Relaxed structures: P63/mmc Mg(10-11) on P42/mnm V8N(110)

4 cells of Mg(10-11) on 2 of V8N(110), with [11-2-3] along [001]; the film is strained by +1.1% and −3.4% in the plane and +0.9% along its normal. The learned potential PET-MAD placed the film on the substrate, for up to three pairs of terminations. DFT then relaxed up to 6 Å on each side of the interface, with the rest of the substrate held and the rest of the film rigid, and the same atoms of each slab alone.

The interface (Mg40N8V64), relaxed in r2SCAN+rVV10:
112
Lattice="-5.9077 0 0 -2.9538 -12.2649 0 0 0 38.4" pbc="T T F"
V -5.905 -6.14 7.51
V -2.951 -6.14 7.51
N -2.962 -0.001 8.469
N -0.008 -0.001 8.469
V -7.383 -8.097 8.63
V -4.429 -8.097 8.63
V -4.43 -4.168 8.628
V -1.476 -4.168 8.628
N -7.384 -6.132 8.72
N -4.43 -6.132 8.72
V -7.392 -10.961 8.817
V -4.438 -10.961 8.817
V -4.436 -1.307 8.814
V -1.482 -1.307 8.814
V -5.907 -6.129 10.08
V -2.953 -6.129 10.08
V -5.908 -9.253 10.229
V -2.955 -9.253 10.229
V -5.909 -3.016 10.228
V -2.955 -3.016 10.228
V -5.907 -0.003 10.52
V -2.953 -0.003 10.52
V -7.384 -7.716 11.64
V -4.43 -7.716 11.64
V -4.43 -4.548 11.642
V -1.476 -4.548 11.642
V -7.384 -10.693 11.785
V -4.43 -10.693 11.785
V -4.43 -1.574 11.786
V -1.476 -1.574 11.786
V -5.908 -6.132 12.844
V -2.954 -6.132 12.844
V -5.908 -9.124 13.185
V -2.954 -9.124 13.185
V -5.908 -3.141 13.185
V -2.954 -3.141 13.185
V -2.954 0 13.387
V 0 0 13.387
V -7.383 -10.346 14.728
V -4.431 -10.347 14.743
V -4.419 -1.908 14.741
V -1.468 -1.909 14.746
N -7.375 -12.259 14.758
N -4.42 -12.26 14.755
V -7.398 -7.516 14.779
V -4.445 -7.515 14.776
N -5.919 -6.133 14.777
N -2.964 -6.134 14.779
V -4.439 -4.753 14.777
V -1.486 -4.754 14.777
V -5.89 -0.021 16.14
V -2.924 -0.011 16.142
V -5.923 -9.128 16.328
V -2.985 -9.136 16.329
V -5.89 -3.095 16.299
V -2.93 -3.093 16.303
V -5.936 -6.151 16.704
V -2.988 -6.148 16.707
V -7.368 -10.701 17.627
V -4.405 -10.712 17.701
V -4.343 -1.562 17.745
V -4.403 -4.483 17.825
V -1.469 -4.466 17.827
V -1.399 -1.559 17.803
V -7.449 -7.768 17.934
V -4.482 -7.79 17.976
V -8.643 -12.168 18.939
V -5.852 -12.127 18.936
V -6.041 -9.292 19.131
V -2.97 -9.294 19.135
V -5.752 -3.129 19.072
V -2.848 -3.142 19.131
Mg -6.03 -5.985 19.721
Mg -3.065 -5.96 19.799
Mg -1.187 -1.547 20.944
Mg -4.09 -1.445 20.974
Mg -4.38 -10.928 21.073
Mg -7.312 -10.867 21.299
Mg -4.669 -8.059 21.268
Mg -7.622 -7.967 21.434
Mg -5.082 -3.993 21.957
Mg -2.18 -3.171 23.322
Mg -3.696 -6.437 23.41
Mg -3.151 -9.77 23.534
Mg -5.546 -0.804 23.48
Mg -5.51 -12.222 23.638
Mg -6.673 -6.003 23.675
Mg -6.053 -9.089 23.795
Mg -7.442 -11.052 25.821
Mg -2.273 -7.985 25.821
Mg -3.011 -4.919 25.821
Mg -3.75 -1.853 25.821
Mg -4.481 -10.21 26.228
Mg -5.219 -7.144 26.228
Mg -5.958 -4.077 26.228
Mg -0.788 -1.011 26.228
Mg -5.857 -12.257 28.253
Mg -6.595 -9.191 28.253
Mg -7.334 -6.124 28.253
Mg -2.165 -3.058 28.253
Mg -2.907 -11.392 28.677
Mg -3.646 -8.326 28.677
Mg -4.384 -5.26 28.677
Mg -5.123 -2.194 28.677
Mg -5.018 -10.402 30.737
Mg -5.757 -7.336 30.737
Mg -6.495 -4.269 30.737
Mg -1.326 -1.203 30.737
Mg -7.967 -9.479 31.09
Mg -2.798 -6.413 31.09
Mg -3.536 -3.347 31.09
Mg -4.275 -0.281 31.09

The strained slab of P63/mmc Mg(10-11) alone (Mg40), relaxed in r2SCAN+rVV10:
40
Lattice="-5.9077 0 0 -2.9538 -12.2649 0 0 0 24" pbc="T T F"
Mg -3.947 -11.841 6.874
Mg -4.691 -8.775 6.874
Mg -5.43 -5.712 6.876
Mg -6.16 -2.644 6.873
Mg -6.898 -10.916 7.239
Mg -7.641 -7.85 7.235
Mg -2.472 -4.781 7.232
Mg -3.203 -1.714 7.238
Mg -3.096 -9.92 9.316
Mg -3.834 -6.854 9.316
Mg -4.571 -3.788 9.316
Mg -5.31 -0.722 9.317
Mg -5.313 -12.117 9.732
Mg -6.053 -9.05 9.731
Mg -6.792 -5.984 9.73
Mg -1.621 -2.92 9.729
Mg -7.432 -11.108 11.799
Mg -2.262 -8.042 11.799
Mg -3.001 -4.976 11.799
Mg -3.739 -1.909 11.799
Mg -4.47 -10.266 12.206
Mg -5.209 -7.2 12.206
Mg -5.947 -4.133 12.206
Mg -0.778 -1.067 12.206
Mg -6.585 -9.247 14.231
Mg -7.323 -6.181 14.231
Mg -2.154 -3.114 14.231
Mg -2.893 -0.048 14.231
Mg -2.897 -11.448 14.655
Mg -3.635 -8.382 14.655
Mg -4.374 -5.316 14.655
Mg -5.112 -2.25 14.655
Mg -5.008 -10.458 16.715
Mg -5.746 -7.392 16.715
Mg -6.485 -4.326 16.715
Mg -1.315 -1.26 16.715
Mg -7.957 -9.535 17.068
Mg -2.787 -6.469 17.068
Mg -3.526 -3.403 17.068
Mg -4.264 -0.337 17.068

The interface (Mg40N8V64), relaxed in r2SCAN+rVV10:
112
Lattice="-5.9077 0 0 -2.9538 -12.2649 0 0 0 36" pbc="T T F"
V -5.904 -2.829 6.548
V -2.95 -2.829 6.548
V -5.908 -9.448 6.551
V -2.954 -9.448 6.551
V -5.906 -0.006 6.621
V -2.953 -0.006 6.621
V -7.384 -7.793 7.745
V -4.431 -7.793 7.745
V -4.428 -4.476 7.742
V -1.474 -4.476 7.742
V -7.382 -10.746 7.967
V -4.428 -10.746 7.967
V -4.428 -1.526 7.966
V -1.474 -1.526 7.966
V -5.908 -6.133 8.925
V -2.954 -6.133 8.925
V -5.906 -9.121 9.32
V -2.952 -9.121 9.32
V -5.906 -3.144 9.319
V -2.952 -3.144 9.319
V -5.907 -0.002 9.516
V -2.953 -0.002 9.516
V -7.384 -10.344 10.91
V -4.43 -10.344 10.91
V -7.387 -7.507 10.866
V -4.433 -7.507 10.866
N -5.91 -6.131 10.862
N -2.956 -6.131 10.862
V -4.432 -4.755 10.867
V -1.478 -4.755 10.867
V -4.43 -1.921 10.909
V -1.476 -1.921 10.909
N -4.43 -0.001 10.907
N -1.476 -0.001 10.907
V -2.954 0 12.259
V 0 0 12.259
V -5.908 -9.124 12.461
V -2.954 -9.124 12.461
V -5.908 -3.141 12.461
V -2.954 -3.141 12.461
V -5.913 -6.126 12.771
V -2.959 -6.127 12.773
V -7.372 -10.71 13.875
V -4.428 -10.71 13.874
V -4.416 -1.582 13.896
V -1.468 -1.582 13.897
V -7.387 -7.734 13.955
V -4.45 -7.732 13.957
V -4.426 -4.53 13.984
V -1.49 -4.531 13.988
V -5.884 -0.007 15.14
V -2.931 -0.019 15.116
V -2.967 -9.278 15.342
V -5.919 -9.263 15.374
V -5.902 -3.004 15.415
V -5.931 -6.152 15.531
V -2.972 -6.15 15.524
V -2.949 -3.037 15.468
V -7.347 -10.936 16.917
V -4.399 -10.935 16.898
N -7.378 -6.193 16.898
N -4.473 -6.17 16.874
V -7.482 -8.167 16.958
V -4.421 -8.155 16.952
V -4.519 -4.193 17.041
V -1.404 -4.216 17.029
V -4.417 -1.279 16.963
V -1.418 -1.289 16.956
N -5.869 -12.251 17.147
N -8.828 -12.21 17.228
V -2.985 -6.058 18.05
V -5.909 -6.402 18.152
Mg -2.92 -2.863 18.977
Mg -6.064 -9.269 19.141
Mg -5.856 -2.532 19.241
Mg -5.829 -12.223 19.308
Mg -2.863 -11.408 19.416
Mg -3.15 -8.241 19.698
Mg -1.497 -5.156 20.087
Mg -4.435 -5.104 20.186
Mg -5.701 -7.317 21.666
Mg -4.759 -10.299 21.816
Mg -1.223 -1.057 21.764
Mg -4.188 -0.323 22.12
Mg -7.732 -9.542 22.207
Mg -6.198 -3.932 22.215
Mg -3.26 -3.289 22.27
Mg -2.686 -6.473 22.414
Mg -3.219 -11.479 24.359
Mg -3.958 -8.413 24.359
Mg -4.696 -5.347 24.359
Mg -5.434 -2.28 24.359
Mg -6.165 -10.637 24.765
Mg -6.904 -7.571 24.765
Mg -1.735 -4.505 24.765
Mg -2.473 -1.438 24.765
Mg -2.372 -9.618 26.79
Mg -3.111 -6.552 26.79
Mg -3.849 -3.486 26.79
Mg -4.588 -0.419 26.79
Mg -4.592 -11.819 27.215
Mg -5.33 -8.753 27.215
Mg -6.069 -5.687 27.215
Mg -0.9 -2.621 27.215
Mg -6.703 -10.829 29.275
Mg -7.441 -7.763 29.275
Mg -2.272 -4.697 29.275
Mg -3.011 -1.631 29.275
Mg -3.744 -9.906 29.628
Mg -4.482 -6.84 29.628
Mg -5.221 -3.774 29.628
Mg -5.959 -0.708 29.628

The interface (Mg40N8V64), relaxed in r2SCAN+rVV10:
112
Lattice="-5.9077 0 0 -2.9538 -12.2649 0 0 0 38.4" pbc="T T F"
V -2.958 -0.007 7.485
V -0.004 -0.007 7.485
V -7.387 -7.876 8.624
V -4.434 -7.876 8.624
V -4.431 -4.399 8.626
V -1.477 -4.399 8.626
V -7.384 -10.75 8.654
V -4.43 -10.75 8.654
V -4.432 -1.517 8.655
V -1.478 -1.517 8.655
V -5.91 -6.137 9.659
V -2.956 -6.137 9.659
V -5.908 -3.135 10.05
V -2.954 -3.135 10.05
V -5.907 -9.134 10.05
V -2.953 -9.134 10.05
V -5.909 -12.262 10.246
V -2.956 -12.262 10.246
V -7.385 -10.357 11.614
V -4.431 -10.357 11.614
V -7.387 -7.511 11.567
V -4.433 -7.511 11.567
N -5.91 -6.131 11.579
N -2.956 -6.131 11.579
V -4.431 -4.752 11.566
V -1.478 -4.752 11.566
V -4.431 -1.911 11.614
V -1.477 -1.911 11.614
N -4.432 -0.002 11.656
N -1.478 -0.002 11.656
V -2.955 -0.001 13.022
V -0.002 -0.001 13.022
V -5.908 -9.124 13.171
V -2.954 -9.124 13.171
V -5.908 -3.141 13.171
V -2.954 -3.141 13.171
V -5.908 -6.132 13.512
V -2.954 -6.132 13.512
V -7.372 -10.676 14.601
V -4.42 -10.675 14.603
V -4.424 -1.544 14.603
V -1.472 -1.546 14.608
V -7.386 -7.721 14.717
V -4.432 -7.722 14.716
V -4.447 -4.542 14.688
V -1.492 -4.541 14.699
V -8.837 -12.216 15.848
V -5.891 -12.219 15.864
V -5.892 -9.261 16.146
V -2.932 -9.264 16.143
V -5.957 -2.904 16.067
V -2.982 -2.903 16.071
V -5.949 -6.165 16.319
V -2.979 -6.165 16.312
V -4.515 -4.152 17.522
V -7.338 -10.917 17.647
V -4.38 -10.922 17.643
V -1.561 -4.124 17.592
N -4.469 -6.079 17.707
N -1.509 -6.064 17.741
V -1.434 -1.313 17.721
V -7.363 -8.011 17.797
V -4.421 -8.016 17.78
V -4.394 -1.31 17.755
N -5.87 -0.013 17.876
N -2.914 -0.015 17.901
V -3.018 -5.872 18.992
V -5.933 -5.807 19.02
V -5.745 -9.388 19.087
V -2.843 -9.375 19.074
V -3.321 -3.296 19.176
V -6.123 -3.225 19.192
Mg -2.155 -1.441 20.794
Mg -7.276 -7.687 20.872
Mg -4.316 -7.601 20.98
Mg -6.936 -10.874 21.071
Mg -5.128 -1.415 21.126
Mg -3.948 -10.784 21.195
Mg -1.738 -4.715 21.171
Mg -4.684 -4.583 21.338
Mg -5.539 -9.412 23.422
Mg -0.791 -3.183 23.447
Mg -6.115 -6.38 23.462
Mg -1.825 -0.207 23.512
Mg -2.561 -8.732 23.618
Mg -3.751 -2.586 23.737
Mg -7.732 -11.829 23.797
Mg -3.12 -5.652 23.811
Mg -3.797 -10.707 25.875
Mg -4.535 -7.641 25.875
Mg -5.274 -4.574 25.875
Mg -6.012 -1.508 25.875
Mg -6.743 -9.865 26.282
Mg -7.482 -6.799 26.282
Mg -2.313 -3.732 26.282
Mg -3.051 -0.666 26.282
Mg -8.12 -11.912 28.307
Mg -2.95 -8.846 28.307
Mg -3.689 -5.779 28.307
Mg -4.427 -2.713 28.307
Mg -5.17 -11.047 28.731
Mg -5.908 -7.981 28.731
Mg -6.647 -4.915 28.731
Mg -1.478 -1.849 28.731
Mg -7.281 -10.057 30.791
Mg -2.111 -6.991 30.791
Mg -2.85 -3.925 30.791
Mg -3.588 -0.858 30.791
Mg -3.583 -12.2 31.145
Mg -4.322 -9.134 31.145
Mg -5.06 -6.068 31.145
Mg -5.799 -3.002 31.145
